Relaxed structures: amorphous SiO2/HfO2 with an oxide layer of 75% Ge and 25% Eu

Each slab has the added oxide between SiO2 below and HfO2 above. Learned potentials melted, quenched and relaxed it. DFT then relaxed only its middle, for up to 12 steps.

A slab (Eu2Ge6Hf24O111Si24), relaxed in r2SCAN:
167
Lattice="10.5 0 0 0 10.5 0 0 0 29" pbc="T T F"
O 6.755 5.609 5.195
O 3.919 6.022 5.186
O 9.316 6.219 5.203
O 10.026 8.776 5.202
O 8.464 3.611 5.37
O 1.366 6.71 5.368
O 8.96 0.891 5.584
Si 8.218 5.173 5.769
Si 10.4 7.28 5.77
O 2.693 2.35 5.882
O 5.055 3.831 5.936
Si 5.292 5.45 5.869
O 0.951 0.298 6.05
Si 9.948 10.167 6.052
Si 2.692 6.386 6.22
Si 8.991 2.382 6.289
O 4.995 1.237 6.577
Si 1.38 1.749 6.648
Si 4.161 2.634 6.554
O 0.071 2.704 6.561
O 3.12 7.67 7.114
O 5.401 6.365 7.236
O 5.299 9.043 7.188
O 2.547 5.173 7.313
O 8.339 5.241 7.388
O 10.437 7.407 7.401
O 8.08 2.36 7.643
O 9.418 9.768 7.55
Si 5.199 0.071 7.703
Si 4.609 7.704 7.771
O 3.86 3.095 8.076
O 1.715 1.569 8.211
O 6.625 0.3 8.411
Si 9.597 8.398 8.4
Si 3.162 4.442 8.641
O 3.906 0.121 8.681
O 8.208 7.57 8.669
Si 8.342 5.941 8.829
Si 7.321 1.703 8.889
O 6.234 2.858 9.18
O 4.519 5.041 9.314
Si 2.754 1.034 9.405
O 4.607 7.796 9.372
O 1.99 4.452 9.732
O 7.076 5.329 9.681
O 9.605 5.616 9.793
O 10.235 8.777 9.801
Si 5.865 4.281 9.855
O 8.265 1.427 10.181
O 3.461 2.16 10.351
O 1.978 0.148 10.554
Si 4.21 7.536 10.906
O 3.002 6.492 11.005
Si 2.196 5.131 11.21
O 5.399 3.787 11.333
Si 9.748 5.803 11.407
Si 9.913 8.755 11.392
Si 4.046 2.934 11.646
O 3.619 8.89 11.574
O 5.503 7.012 11.734
Si 8.527 1.093 11.752
O 0.788 5.583 11.803
O 9.253 7.315 11.779
Si 2.223 9.668 11.84
O 8.989 10.019 11.834
O 0.898 8.752 12.014
O 2.925 4.009 12.115
O 8.979 4.676 12.272
O 9.737 1.982 12.414
O 7.221 1.583 12.593
O 4.378 1.835 12.775
Si 5.563 6.431 13.252
O 2.324 10.291 13.346
Ge 9.653 3.464 13.354
O 6.448 5.07 13.405
Ge 5.793 1.257 13.585
O 6.029 10.04 13.593
O 0.767 3.78 13.931
O 4.107 6.206 13.855
O 6.401 7.452 14.251
O 8.672 3.546 14.81
Ge 5.737 8.925 14.896
Ge 2.845 9.811 14.94
O 5.97 2.33 15.019
Hf 6.831 4.127 14.994
O 4.091 0.481 15.221
O 4.022 8.451 15.21
O 3.364 3.987 15.325
Ge 1.596 3.899 15.449
Eu 3.776 6.171 15.961
O 1.642 9.348 16.114
O 1.469 2.368 16.342
O 1.417 5.461 16.284
O 6.071 5.255 16.433
O 6.533 9.346 16.371
Eu 3.935 2.184 16.473
O 2.567 7.26 17.929
O 2.799 0.705 17.964
Hf 1.367 9.063 18.047
O 5.053 3.358 18.134
O 5.158 7.311 18.091
O 7.678 7.295 18.102
O 0.204 0.327 18.204
O 2.505 3.889 18.19
O 10.453 3.895 18.184
O 0.06 7.431 18.16
O 5.577 0.659 18.256
Hf 6.45 8.937 18.281
Hf 1.285 2.155 18.402
O 7.466 3.771 18.441
Hf 1.26 5.62 18.362
Hf 6.556 5.652 18.417
Ge 6.399 2.258 18.789
O 7.966 1.583 19.325
O 8.083 9.271 19.444
Hf 3.929 0.421 19.62
Hf 3.806 7.385 19.619
Hf 9.162 7.418 19.599
O 2.76 9.189 19.57
Hf 9.405 0.285 19.729
Hf 3.806 3.878 19.728
Hf 9.171 3.935 19.665
O 2.713 5.677 19.893
O 8.065 5.664 19.863
O 2.74 2.116 19.982
O 5.261 5.543 20.032
O 5.245 9.108 20.037
O 10.46 2.156 20.132
O 0.005 5.604 20.094
O 5.33 2.189 20.249
O 0.027 9.053 20.172
O 4.085 0.368 21.787
O 9.335 0.373 21.785
O 4.089 3.869 21.788
O 9.338 3.874 21.786
O 4.091 7.374 21.79
O 9.342 7.366 21.788
O 1.36 0.367 21.981
O 6.61 0.369 21.984
O 1.364 3.869 21.983
O 6.614 3.869 21.982
O 1.369 7.367 21.981
O 6.616 7.367 21.983
Hf 0.246 2.119 22.268
Hf 5.495 2.119 22.271
Hf 0.248 5.619 22.272
Hf 5.5 5.618 22.272
Hf 0.249 9.116 22.268
Hf 5.497 9.117 22.272
Hf 2.831 0.367 23.37
Hf 8.081 0.369 23.369
Hf 2.831 3.866 23.371
Hf 8.083 3.869 23.371
Hf 2.835 7.367 23.373
Hf 8.085 7.367 23.372
O 4.123 2.118 23.74
O 9.373 2.121 23.737
O 4.126 5.616 23.741
O 9.377 5.618 23.743
O 4.126 9.119 23.745
O 9.375 9.12 23.736
O 1.682 2.116 23.797
O 6.933 2.12 23.798
O 1.685 5.618 23.801
O 6.936 5.618 23.8
O 1.684 9.116 23.797
O 6.935 9.117 23.798

A slab (Eu2Ge6Hf24O111Si24), relaxed in r2SCAN:
167
Lattice="10.5 0 0 0 10.5 0 0 0 29" pbc="T T F"
O 10.09 9.16 5.112
O 9.346 1.275 5.196
O 10.116 6.56 5.181
O 9.196 4.045 5.327
O 2.081 8.043 5.421
Si 0.441 7.893 5.693
O 7.469 5.895 5.862
Si 9.2 10.285 5.887
Si 9.087 5.543 5.973
O 4.703 9.292 6.011
O 7.614 9.796 5.984
Si 9.341 2.633 6.116
O 5.853 1.203 6.178
O 4.55 5.86 6.168
Si 3.198 8.731 6.493
Si 6.062 10.117 6.523
O 5.995 3.833 6.639
Si 6.083 5.442 6.635
O 0.166 2.857 7.019
Si 6.465 2.39 7.121
O 8.076 2.392 7.096
O 2.293 9.936 7.087
O 0.282 7.858 7.334
O 10.027 10.475 7.293
O 1.754 5.787 7.436
Si 3.392 6.002 7.369
O 9.614 5.577 7.549
O 3.493 7.612 7.646
Si 1.002 10.329 7.987
O 6.267 6.156 8.078
Si 0.398 6.431 8.145
O 6.15 9.936 8.139
O 3.85 4.76 8.339
O 1.461 1.271 8.568
O 6.029 2.026 8.639
Si 0.568 2.601 8.56
O 1.566 3.693 9.284
O 1.061 9.345 9.295
Si 6.655 6.751 9.516
O 9.857 2.07 9.568
O 7.225 8.258 9.596
Si 6.705 9.767 9.62
Si 3.072 4.245 9.676
O 0.179 6.425 9.734
O 7.882 0.345 9.875
O 8.015 6.003 9.901
Si 5.747 2.722 10.101
O 4.19 3.19 10.206
O 6.997 3.735 10.397
O 3.242 8.152 10.398
O 5.372 6.574 10.462
Si 9.101 1.074 10.647
Si 2.024 9.184 10.591
O 2.954 5.515 10.672
Si 9.374 6.174 10.704
O 5.577 9.87 10.793
O 2.399 0.194 11.064
Si 3.886 6.813 11.114
O 5.89 1.79 11.411
O 9.399 4.721 11.456
O 9.745 10.284 11.47
Si 8.112 3.683 11.611
O 9.266 7.49 11.662
O 8.678 2.164 11.775
O 1.14 8.526 11.786
Si 5.523 0.383 12.067
Si 10.09 8.814 12.102
Si 2.602 0.908 12.509
O 2.247 2.477 12.624
O 3.985 6.953 12.684
O 4.136 0.509 12.872
O 7.375 4.128 12.967
O 6.648 10.47 13.169
O 1.599 0.278 13.63
O 10.032 8.774 13.759
O 6.981 7.691 13.95
Hf 1.638 3.321 14.355
Ge 6.547 9.312 14.456
Ge 6.93 3.921 14.629
Eu 4.884 6.686 14.619
Ge 0.948 9.509 14.59
O 1.867 5.217 14.771
O 5.408 4.586 14.864
O 10.411 2.956 15.238
O 4.971 9.093 15.183
O 2.097 8.451 15.298
O 7.495 2.428 15.404
O 8.316 4.785 15.531
Eu 8.544 7.032 15.517
O 2.883 2.697 15.589
O 7.883 9.643 15.594
O 0.183 10.377 15.902
Ge 8.961 3.131 16.167
O 3.666 6.921 16.525
O 6.665 7.131 16.54
Hf 1.934 6.018 16.568
Ge 9.114 10.359 16.585
O 0.058 6.919 16.747
Hf 3.551 9.088 16.665
O 3.494 0.477 16.837
O 9.077 1.488 17.274
Hf 3.152 2.306 17.484
O 1.954 4.28 17.719
O 9.339 3.724 17.908
O 4.866 3.145 17.959
O 9.028 9.224 17.957
O 5.062 9.018 18.122
O 1.68 9.175 18.145
O 1.349 1.681 18.362
Hf 6.316 7.395 18.421
Hf 0.258 7.724 18.626
Ge 10.231 2.261 18.692
O 1.971 6.645 18.671
O 8.081 6.457 18.78
O 5.154 5.993 19.004
O 3.544 1.018 19.449
O 6.843 0.715 19.502
Hf 5.169 4.172 19.551
Hf 1.646 4.943 19.63
Hf 8.748 4.902 19.664
Hf 5.065 10.263 19.709
Hf 1.835 10.399 19.689
O 9.954 0.94 19.805
O 10.403 6.067 19.841
Hf 8.423 10.123 19.762
O 10.497 3.543 20.056
O 7.064 3.789 20.131
O 6.889 8.69 20.114
O 3.288 3.824 20.189
O 10.396 8.929 20.201
O 3.362 9.116 20.263
O 1.642 4.823 21.797
O 5.157 4.82 21.799
O 8.646 4.825 21.8
O 1.647 10.075 21.8
O 5.158 10.07 21.804
O 8.658 10.074 21.802
O 1.647 2.299 21.991
O 5.15 2.294 21.988
O 8.648 2.298 21.993
O 1.652 7.549 21.986
O 5.155 7.546 21.992
O 8.653 7.548 21.997
Hf 3.399 3.413 22.278
Hf 6.899 3.417 22.283
Hf 10.396 3.417 22.281
Hf 3.403 8.665 22.283
Hf 6.906 8.665 22.286
Hf 10.403 8.669 22.284
Hf 1.648 0.832 23.382
Hf 5.151 0.832 23.383
Hf 8.65 0.832 23.383
Hf 1.649 6.083 23.377
Hf 5.152 6.079 23.38
Hf 8.652 6.08 23.384
O 3.399 4.79 23.742
O 3.399 1.981 23.808
O 6.896 1.983 23.812
O 10.398 1.984 23.81
O 6.901 4.79 23.756
O 10.397 4.791 23.753
O 3.4 7.23 23.808
O 6.9 7.231 23.814
O 10.406 7.232 23.81
O 3.4 10.04 23.751
O 6.907 10.042 23.755
O 10.403 10.041 23.757

A slab (Eu2Ge6Hf24O111Si24), relaxed in r2SCAN:
167
Lattice="10.5 0 0 0 10.5 0 0 0 29" pbc="T T F"
O 8.869 8.301 5.204
O 10.175 5.834 5.325
O 0.759 0.532 5.461
O 0.396 3.266 5.507
O 6.502 7.397 5.451
O 6.655 10.052 5.454
O 6.299 2.237 5.59
O 8.28 4 5.605
O 0.887 8.255 5.766
Si 7.415 8.677 5.848
Si 10.03 7.358 5.891
Si 9.808 4.388 5.999
O 5.803 4.938 6.003
Si 6.811 3.659 6.197
Si 0.844 1.93 6.312
Si 6.358 0.833 6.435
Si 0.954 9.727 6.447
Si 6.037 6.415 6.646
O 2.39 1.992 6.875
O 2.43 9.941 7.115
O 4.859 0.7 7.151
O 7.738 0.859 7.333
O 4.779 7.23 7.288
O 10.222 1.77 7.511
O 9.678 7.114 7.455
O 7.6 8.695 7.49
O 10.159 9.803 7.469
Si 3.263 0.778 7.585
O 9.866 4.404 7.614
O 6.827 3.411 7.793
O 7.197 6.24 7.805
Si 9.21 0.554 7.98
Si 8.287 7.394 8.223
O 2.878 5.903 8.355
O 4.265 3.652 8.612
Si 3.914 7.117 8.631
Si 5.834 3.426 9.048
O 1.468 3.783 9.134
Si 10.319 4.033 9.13
Si 2.939 4.468 9.145
O 3.225 0.973 9.197
O 2.926 8.255 9.214
O 9.121 0.411 9.581
O 9.355 2.901 9.824
O 4.974 6.945 9.846
O 8.66 7.732 9.751
O 6.092 2.146 9.939
O 6.158 4.746 9.942
O 10.059 5.254 10.178
Si 9.028 1.568 10.714
O 3.512 4.86 10.655
Si 4.978 5.563 10.658
O 0.726 8.196 10.698
Si 2.334 8.385 10.734
Si 3.259 0.798 10.809
Si 9.608 8.134 11.048
O 2.764 9.836 11.203
O 4.678 0.985 11.528
O 7.639 1.332 11.581
O 2.159 1.735 11.556
Si 6.039 1.88 11.627
Si 9.562 5.339 11.727
O 3.188 7.447 11.823
O 9.014 9.384 11.835
O 10.086 1.616 11.922
O 8.073 4.717 11.954
O 5.745 3.426 12.113
O 9.465 6.893 12.096
O 5.535 5.941 12.183
O 5.982 8.742 12.426
Si 1.007 1.363 12.641
Si 6.621 4.657 12.641
O 0.158 4.618 12.674
Ge 4.678 7.702 12.742
O 0.949 10.325 13.144
Eu 7.569 9.917 13.303
O 6.197 1.404 13.463
O 1.184 2.356 13.925
Ge 0.416 3.888 14.231
O 6.7 4.629 14.198
O 4.371 7.573 14.415
O 1.266 7.698 14.43
Ge 0.825 9.423 14.633
Ge 5.53 2.176 14.924
O 9.472 3.626 15.114
O 9.592 9.323 15.083
O 4.293 3.422 15.152
O 1.543 4.878 15.225
O 2.161 10.091 15.51
O 8.652 6.346 15.599
O 6.748 8.659 15.71
O 4.839 0.802 15.797
Hf 7.874 4.541 15.772
Ge 1.518 6.617 15.767
O 6.89 2.524 16.024
Hf 5.012 7.664 16.271
O 6.031 5.927 16.4
O 3.178 6.406 16.418
Hf 8.534 8.107 16.41
Hf 3.391 4.322 16.639
Hf 3.102 0.54 16.972
O 0.441 7.018 17.09
O 2.374 2.566 17.184
Eu 6.503 0.712 17.529
O 4.312 9.338 17.498
O 8.318 9.794 17.736
O 8.022 4.456 17.826
O 1.433 0.097 17.945
O 4.757 4.225 18.092
O 1.766 4.809 18.205
O 7.798 7.306 18.285
O 4.527 1.363 18.422
Hf 6.428 5.769 18.356
O 5.029 7.153 18.483
Ge 1.548 3.098 18.752
O 10.35 2.722 18.979
Hf 0.805 6.423 19.072
O 6.955 2.239 19.165
O 2.347 7.765 19.304
O 10.154 7.996 19.337
Hf 8.547 3.506 19.486
Hf 4.38 8.751 19.46
Hf 8.323 8.934 19.485
Hf 1.118 9.519 19.465
Hf 4.918 2.85 19.605
O 6.319 9.598 19.774
O 2.89 3.073 19.899
O 9.886 5.162 19.925
O 6.508 4.65 20.01
O 3.011 10.142 19.997
O 9.814 10.31 19.991
O 1.177 1.361 21.528
O 4.68 1.356 21.527
O 8.185 1.36 21.531
O 1.18 6.612 21.54
O 4.682 6.607 21.537
O 8.188 6.609 21.535
O 1.184 4.084 21.736
O 4.68 4.08 21.725
O 8.185 4.083 21.73
O 1.184 9.331 21.728
O 4.685 9.329 21.722
O 8.188 9.332 21.725
Hf 2.933 5.198 22.023
Hf 6.433 5.197 22.017
Hf 9.934 5.2 22.024
Hf 2.935 10.446 22.007
Hf 6.436 10.447 22.011
Hf 9.936 10.451 22.014
Hf 1.182 2.609 23.118
Hf 4.681 2.609 23.113
Hf 8.183 2.611 23.117
Hf 1.185 7.865 23.123
Hf 4.686 7.863 23.117
Hf 8.187 7.863 23.118
O 2.93 1.315 23.479
O 6.432 1.316 23.484
O 9.932 1.318 23.488
O 6.429 3.757 23.54
O 9.932 3.76 23.55
O 2.935 6.57 23.494
O 6.438 6.567 23.488
O 9.934 6.571 23.498
O 2.938 9.012 23.541
O 6.436 9.009 23.539
O 9.936 9.014 23.545
O 2.934 3.757 23.55

A slab (Eu2Ge6Hf24O111Si24), relaxed in r2SCAN:
167
Lattice="10.5 0 0 0 10.5 0 0 0 29" pbc="T T F"
O 4.819 0.511 5.41
O 2.461 5.691 5.574
O 5.513 8.206 5.562
O 2.208 0.648 5.738
O 7.657 6.452 5.715
O 1.726 8.403 5.677
O 7.354 10.024 5.678
O 10.147 10.12 5.651
O 3.628 3.132 5.764
O 5.112 5.533 5.751
O 10.402 6.494 5.944
Si 5.764 9.775 6.006
Si 3.611 1.467 6.087
Si 3.704 4.766 6.177
Si 6.106 6.777 6.154
Si 1.471 6.856 6.212
Si 1.202 9.896 6.157
Si 8.765 9.824 6.495
Si 8.962 6.721 6.686
O 8.879 8.307 7.091
O 5.441 9.821 7.613
O 8.666 0.412 7.685
O 3.866 1.414 7.687
O 8.414 3.063 7.832
O 3.632 4.993 7.798
O 1.766 6.825 7.821
O 6.324 6.992 7.76
O 1.096 9.805 7.761
O 8.94 5.704 7.966
Si 5.03 0.634 8.504
Si 7.987 1.631 8.482
O 6.371 1.542 8.554
Si 3.048 6.274 8.642
Si 8.961 4.293 8.762
O 4.09 7.516 8.841
O 1.166 1.649 9.092
O 0.04 3.918 9.123
Si 1.097 0.015 9.197
Si 5.695 7.472 9.173
O 6.663 8.675 9.801
O 10.196 10.08 9.875
O 4.674 0.178 9.982
O 8.442 1.604 10
O 8.106 4.386 10.143
O 2.96 5.614 10.104
Si 0.639 2.758 10.15
O 2.223 10.087 10.229
O 5.749 6.419 10.411
O 8.991 7.624 10.584
Si 9.329 0.554 10.806
O 0.745 6.306 10.88
Si 7.753 8.581 11.024
O 1.546 3.647 11.131
Si 3.548 10.375 11.1
Si 1.915 5.248 11.249
O 10.443 1.691 11.368
Si 9.923 6.796 11.625
O 8.321 10.029 11.575
Si 8.071 4.401 11.796
O 3.74 8.961 11.849
Si 6.03 6.484 12.002
O 3.526 1.155 12.079
O 9.23 5.473 12.213
O 6.675 5.056 12.334
O 7.058 7.778 12.278
O 8.427 3.081 12.574
O 2.425 5.433 12.749
O 10.247 7.711 12.919
O 4.813 6.862 12.991
Si 4.111 8.347 13.296
Ge 4.165 1.792 13.61
O 5.897 1.563 13.714
O 4.002 3.531 13.704
Eu 10.149 2.42 13.77
Si 2.689 4.447 14.043
O 5.155 9.296 14.021
O 1.458 3.467 14.264
O 2.83 8.054 14.267
Ge 9.633 7.437 14.526
O 3.105 0.916 14.683
O 8.149 6.324 14.766
O 8.871 8.976 14.866
O 8.467 1.5 14.952
Eu 6.67 8.401 15.181
O 0.481 0.553 15.299
Ge 6.71 1.751 15.28
O 2.994 5.408 15.335
O 0.295 6.879 15.623
O 9.736 3.807 15.668
Ge 3.091 7.111 15.727
Ge 8.305 4.844 15.801
O 6.938 3.712 15.852
O 6.932 0.007 16.049
Ge 2.075 0.835 16.065
Hf 9.269 0.049 16.226
O 4.816 7.307 16.211
O 5.258 1.905 16.372
O 1.856 2.267 17.174
O 2.188 7.65 17.156
O 8.912 5.641 17.279
O 2.745 10.263 17.269
O 9.774 1.534 17.531
Hf 0.134 3.422 17.475
O 9.752 8.903 17.469
O 6.98 8.615 17.593
O 1.114 5.181 17.743
Hf 0.142 7.018 17.673
O 6.359 5.362 17.832
Hf 5.828 0.177 17.867
O 7.174 1.816 17.858
Hf 5.7 3.35 17.853
Hf 5.521 7.236 18.171
O 3.877 3.976 18.453
O 4.648 9.141 18.594
O 4.644 1.552 18.778
Hf 2.719 8.82 18.907
O 9.332 3.639 19.003
Hf 2.736 1.814 19.087
Hf 2.573 5.288 19.149
O 3.885 6.81 19.142
Hf 7.998 5.327 19.152
Hf 8.391 8.821 19.194
Hf 8.527 1.685 19.269
O 9.32 6.986 19.268
O 1.421 7.196 19.498
O 1.879 0.08 19.64
O 1.554 3.43 19.602
O 6.785 3.613 19.634
O 6.896 10.484 19.575
O 9.403 10.461 19.576
O 6.847 7.08 19.693
O 2.76 1.81 21.242
O 2.755 5.308 21.242
O 2.761 8.823 21.243
O 8.013 1.81 21.26
O 8.008 5.314 21.259
O 8.017 8.82 21.261
O 0.23 1.81 21.447
O 0.228 5.309 21.443
O 5.482 5.314 21.446
O 0.233 8.812 21.448
O 5.487 1.812 21.452
O 5.488 8.815 21.451
Hf 1.348 0.062 21.729
Hf 6.602 0.063 21.746
Hf 1.344 3.56 21.726
Hf 6.598 3.562 21.742
Hf 1.343 7.061 21.725
Hf 6.597 7.063 21.743
Hf 4.007 1.811 22.833
Hf 9.264 1.808 22.843
Hf 4.006 5.311 22.83
Hf 9.262 5.308 22.842
Hf 4.01 8.815 22.831
Hf 9.267 8.81 22.843
O 2.716 0.067 23.204
O 7.971 0.062 23.222
O 2.713 3.563 23.199
O 7.966 3.561 23.216
O 2.713 7.064 23.194
O 7.967 7.062 23.216
O 5.157 0.062 23.265
O 10.414 0.059 23.263
O 5.153 3.565 23.26
O 10.409 3.559 23.261
O 5.152 7.062 23.262
O 10.41 7.056 23.258

A slab (Eu2Ge6Hf24O111Si24), relaxed in r2SCAN:
167
Lattice="10.5 0 0 0 10.5 0 0 0 29" pbc="T T F"
O 3.032 5.545 5.181
O 1.016 7.548 5.216
O 3.666 2.724 5.258
O 10.329 9.98 5.407
O 8.821 7.913 5.482
O 4.324 0.111 5.643
O 6.169 8.656 5.606
O 1.853 0.997 5.789
O 6.963 6.157 5.846
O 3.54 8.05 5.844
O 9.912 2.078 5.903
Si 3.625 4.202 5.948
Si 2.386 6.914 5.863
Si 10.304 8.427 5.885
Si 3.38 1.358 6.11
Si 7.364 7.682 6.15
Si 0.332 0.782 6.225
Si 4.714 9.126 6.187
O 7.902 3.769 6.335
O 5.187 4.408 6.315
O 10.488 4.592 6.627
Si 6.7 4.818 6.692
Si 9.413 3.357 6.77
O 2.556 3.998 7.171
O 1.871 6.428 7.347
O 10.494 8.426 7.515
Si 1.29 4.928 7.583
O 3.558 1.579 7.717
O 7.48 7.823 7.749
O 0.295 0.471 7.828
O 4.841 9.188 7.789
O 9.469 2.91 8.331
O 6.757 5.049 8.303
Si 10.331 9.633 8.604
O 4.723 3.605 8.931
Si 4.166 2.094 9.14
O 0.861 4.571 9.101
Si 7.637 8.424 9.246
O 8.835 9.538 9.215
Si 4.967 9.797 9.286
O 5.24 0.904 9.412
Si 5.557 4.909 9.366
O 4.473 6.123 9.383
Si 10.013 3.778 9.576
O 6.31 9.11 9.847
O 0.914 9.369 9.805
O 8.988 4.865 10.11
O 3.597 9.476 10.075
O 7.931 7.197 10.24
O 3.251 2.207 10.504
O 2.322 7.249 10.6
O 10.272 2.717 10.743
O 6.425 4.938 10.746
Si 2.2 8.894 10.681
Si 3.591 6.251 10.762
Si 7.858 5.721 10.851
O 3.229 4.704 11.15
Si 3.072 3.227 11.778
O 4.613 6.856 11.854
O 2.057 9.397 12.227
Si 0.087 2.653 12.308
O 8.248 5.838 12.408
O 1.638 3.016 12.492
O 10.305 1.143 12.795
O 4.023 2.815 13.082
O 9.852 3.828 13.178
O 7.475 1.055 13.387
Ge 4.242 6.606 13.547
Ge 8.985 0.304 13.627
Si 8.97 5.116 13.628
O 2.879 5.561 13.646
O 9.125 9.031 13.572
O 3.946 8.225 14.106
O 5.594 5.716 14.192
Hf 2.353 9.368 14.169
O 9.836 6.214 14.461
O 1.285 7.695 14.547
O 7.848 4.467 14.623
Ge 3.448 2.384 14.703
O 2.108 1.181 14.759
Ge 10.074 8.145 14.783
O 4.781 1.267 15.192
O 9.282 1.042 15.274
Eu 7.177 2.087 15.346
Eu 1.555 5.487 15.263
O 0.601 9.839 15.263
Si 6.591 5.311 15.366
O 6.277 9.71 15.689
Ge 0.521 1.165 15.81
O 3.098 3.634 15.864
O 7.083 6.623 16.136
O 0.294 2.934 16.242
O 6.134 3.999 16.236
O 3.462 9.558 16.183
Si 4.891 10.403 16.162
O 9.282 8.152 16.373
O 3.241 6.418 16.508
Hf 7.157 8.435 16.978
Ge 3.372 7.994 17.303
O 0.819 0.515 17.488
O 7.799 2.2 17.511
O 5.18 0.433 17.621
O 1.26 5.284 17.68
O 5.174 8.141 17.651
O 1.58 8.187 17.715
Hf 3.32 4.329 17.895
Hf 10.305 9.203 17.908
O 8.388 9.948 17.871
O 8.563 4.765 17.992
Hf 10.4 3.747 18.061
O 5.099 5.376 18.103
Hf 6.608 3.818 18.296
O 4.647 2.929 18.436
O 1.87 2.931 18.561
O 7.216 7.568 18.866
O 10.11 7.576 19.141
Hf 8.26 1.06 19.2
O 3.369 7.552 19.181
O 9.976 2.284 19.317
Hf 1.495 6.576 19.297
Hf 5.31 6.834 19.331
Hf 1.355 1.219 19.366
Hf 5.058 1.186 19.4
Hf 8.62 6.215 19.398
O 6.764 2.43 19.732
O 10.296 10.288 19.741
O 3.172 0.354 19.759
O 2.979 5.125 19.765
O 10.359 5.118 19.84
O 6.794 5.236 19.877
O 6.647 10.422 19.872
O 1.461 1.12 21.457
O 4.968 1.121 21.452
O 8.471 1.116 21.461
O 1.457 6.367 21.457
O 4.966 6.366 21.453
O 8.463 6.366 21.457
O 1.461 3.842 21.646
O 4.964 3.845 21.646
O 8.462 3.838 21.646
O 1.465 9.095 21.649
O 4.969 9.097 21.637
O 8.471 9.091 21.648
Hf 3.212 4.963 21.939
Hf 6.715 4.963 21.94
Hf 10.21 4.961 21.939
Hf 3.218 10.214 21.935
Hf 6.722 10.214 21.935
Hf 10.218 10.215 21.946
Hf 1.463 2.378 23.038
Hf 4.965 2.379 23.035
Hf 8.464 2.378 23.042
Hf 1.462 7.628 23.038
Hf 4.965 7.631 23.03
Hf 8.464 7.626 23.039
O 3.22 1.09 23.403
O 6.716 1.091 23.405
O 10.218 1.089 23.418
O 3.213 6.342 23.403
O 6.715 6.341 23.409
O 10.212 6.337 23.409
O 3.213 3.531 23.466
O 6.713 3.532 23.47
O 10.212 3.53 23.466
O 3.219 8.781 23.46
O 6.713 8.782 23.461
O 10.215 8.779 23.474
